Relaxed structures: In0.375Ga0.625N/In0.125Al0.875N on ZnO(0001)

Each layer is strained to the substrate's lattice, and an alloy is one quasirandom cell.

A superlattice of the two layers (Al20Ga16In12N48), relaxed in r2SCAN:
96
Lattice="6.456 0 0 -3.228 5.5911 0 0 0 31.4459" pbc="T T T"
N 1.75 0.852 0.67
N 4.73 0.852 0.682
N 3.236 3.714 0.707
N 0.012 3.823 0.966
In 0.016 1.78 1.41
Ga 3.236 1.845 1.404
Ga -1.637 4.676 1.433
Ga 1.658 4.672 1.448
N 3.234 1.858 3.416
N -1.717 4.738 3.375
N 1.742 4.73 3.403
N 0.022 1.745 3.526
Ga 1.626 0.921 4.133
Ga 4.854 0.941 4.107
Ga 3.255 3.728 4.065
In 0.001 3.753 4.066
N 3.335 3.682 6.026
N 1.619 0.92 6.128
N 4.853 1.026 6.064
N -0.078 3.682 6.183
Ga 3.245 1.873 6.704
Ga -0.004 1.872 6.771
Ga -1.607 4.642 6.779
In 1.644 4.655 6.829
N 3.228 1.883 8.626
N -1.54 4.604 8.741
N -0.007 1.975 8.756
N 1.533 4.607 8.942
In 1.627 0.937 9.537
Ga -0.026 3.734 9.524
In 4.819 0.971 9.598
In 3.255 3.702 9.633
N -0.03 3.836 11.563
N 1.701 0.895 11.697
N 4.727 0.904 11.737
N 3.217 3.718 11.786
Ga -1.622 4.671 12.335
Ga 1.585 4.666 12.314
In -0.006 1.889 12.402
Ga 3.209 1.863 12.411
N -1.719 4.713 14.296
N 1.69 4.708 14.284
N 3.212 1.874 14.38
N -0.011 1.769 14.541
Ga 1.634 0.909 15.038
Ga 4.797 0.906 15.028
Ga 3.213 3.742 15.01
In -0.013 3.789 15.098
N 1.754 0.84 16.989
N 4.682 0.839 16.982
N 3.218 3.721 17.035
N -0.01 3.874 17.23
In -0.011 1.8 17.637
Al 3.219 1.845 17.645
Al -1.649 4.679 17.672
Al 1.631 4.679 17.67
N 3.222 1.866 19.595
N -1.767 4.755 19.552
N 1.754 4.755 19.551
N -0.006 1.719 19.759
Al 1.608 0.924 20.248
Al 4.836 0.924 20.249
Al 3.222 3.747 20.196
In -0.006 3.77 20.207
N 3.225 3.727 22.108
N 1.623 0.92 22.152
N 4.826 0.919 22.152
N -0.003 3.729 22.34
Al 3.225 1.867 22.709
Al -0.003 1.844 22.752
Al -1.634 4.659 22.756
Al 1.628 4.659 22.756
N 3.227 1.877 24.591
N -1.638 4.661 24.631
N 1.637 4.66 24.631
N 0 1.851 24.656
Al 1.639 0.925 25.178
Al 4.817 0.925 25.177
Al 3.228 3.721 25.207
Al 0 3.752 25.167
N 1.753 0.869 27.045
N 4.708 0.869 27.043
N 3.23 3.718 27.099
N 0.003 3.878 27.063
In 0.002 1.854 27.697
Al 3.231 1.856 27.693
Al -1.619 4.677 27.66
Al 1.625 4.678 27.66
N 3.236 1.871 29.616
N -1.738 4.734 29.551
N 1.751 4.736 29.551
N 0.007 1.724 29.823
Al 1.649 0.909 30.239
Al 4.823 0.908 30.246
Al 3.234 3.741 30.207
In 0.008 3.787 30.293

A superlattice of the two layers (Al21Ga16In11N48), relaxed in r2SCAN:
96
Lattice="6.456 0 0 -3.228 5.5911 0 0 0 31.4459" pbc="T T T"
N 0.019 1.724 0.659
N 3.231 1.856 0.709
N -1.714 4.724 0.68
N 1.737 4.714 0.707
In 0 3.709 1.34
Ga 1.611 0.921 1.392
Ga 4.864 0.938 1.365
Ga 3.254 3.722 1.371
N 4.865 1.032 3.33
N 3.333 3.68 3.325
N 1.611 0.924 3.399
N -0.075 3.673 3.461
Ga 3.248 1.868 3.983
Ga -0.003 1.87 4.072
Ga -1.606 4.64 4.057
In 1.642 4.661 4.107
N 3.238 1.876 5.914
N -1.537 4.595 6.027
N -0.006 1.967 6.057
N 1.54 4.597 6.226
In 1.635 0.928 6.825
Ga -0.021 3.731 6.819
In 4.821 0.957 6.9
In 3.26 3.694 6.936
N -0.022 3.836 8.862
N 1.713 0.884 8.984
N 4.732 0.892 9.042
N 3.222 3.712 9.105
Ga -1.608 4.671 9.647
Ga 1.586 4.661 9.644
Ga 3.212 1.847 9.722
In 0.006 1.883 9.679
N -1.699 4.718 11.616
N 1.682 4.704 11.637
N 3.21 1.851 11.697
N 0.003 1.759 11.799
Ga 4.824 0.929 12.343
Ga 3.234 3.725 12.29
Ga 1.617 0.914 12.381
In -0.024 3.745 12.435
N 4.82 1.033 14.302
N 3.326 3.659 14.267
N 1.622 0.921 14.373
N -0.096 3.671 14.565
Ga -0.016 1.81 15.035
Ga 3.232 1.866 15.03
Ga -1.663 4.664 15.054
In 1.669 4.675 15.072
N -0.02 1.681 16.998
N -1.78 4.73 17.01
N 3.219 1.861 17.063
N 1.731 4.726 17.191
Al 1.587 0.919 17.645
In -0.045 3.695 17.648
Al 4.842 0.931 17.692
Al 3.225 3.726 17.694
N 1.607 0.934 19.57
N 4.846 0.951 19.6
N 3.241 3.723 19.591
N -0.006 3.725 19.786
Al 0.001 1.855 20.229
Al 3.226 1.87 20.159
Al -1.629 4.667 20.206
Al 1.632 4.668 20.185
N 3.225 1.877 22.045
N 0.004 1.857 22.127
N -1.633 4.672 22.085
N 1.636 4.669 22.073
Al 1.643 0.93 22.644
Al 4.815 0.928 22.634
Al 0.004 3.764 22.626
Al 3.228 3.728 22.659
N 1.756 0.875 24.51
N 4.705 0.874 24.503
N 0.004 3.888 24.526
N 3.231 3.724 24.564
In 0.001 1.859 25.145
Al -1.617 4.686 25.13
Al 1.625 4.687 25.131
Al 3.232 1.858 25.168
N -1.736 4.745 27.027
N 1.75 4.747 27.027
N 3.236 1.868 27.102
N 0.006 1.728 27.265
Al 1.63 0.922 27.731
Al 4.841 0.921 27.738
Al 3.235 3.748 27.681
In 0.008 3.776 27.75
N 1.646 0.916 29.633
N 4.83 0.915 29.645
N 3.237 3.722 29.611
N 0.011 3.727 29.883
Al 0.014 1.811 30.23
Al 3.234 1.856 30.232
Al -1.637 4.675 30.262
Al 1.658 4.671 30.277
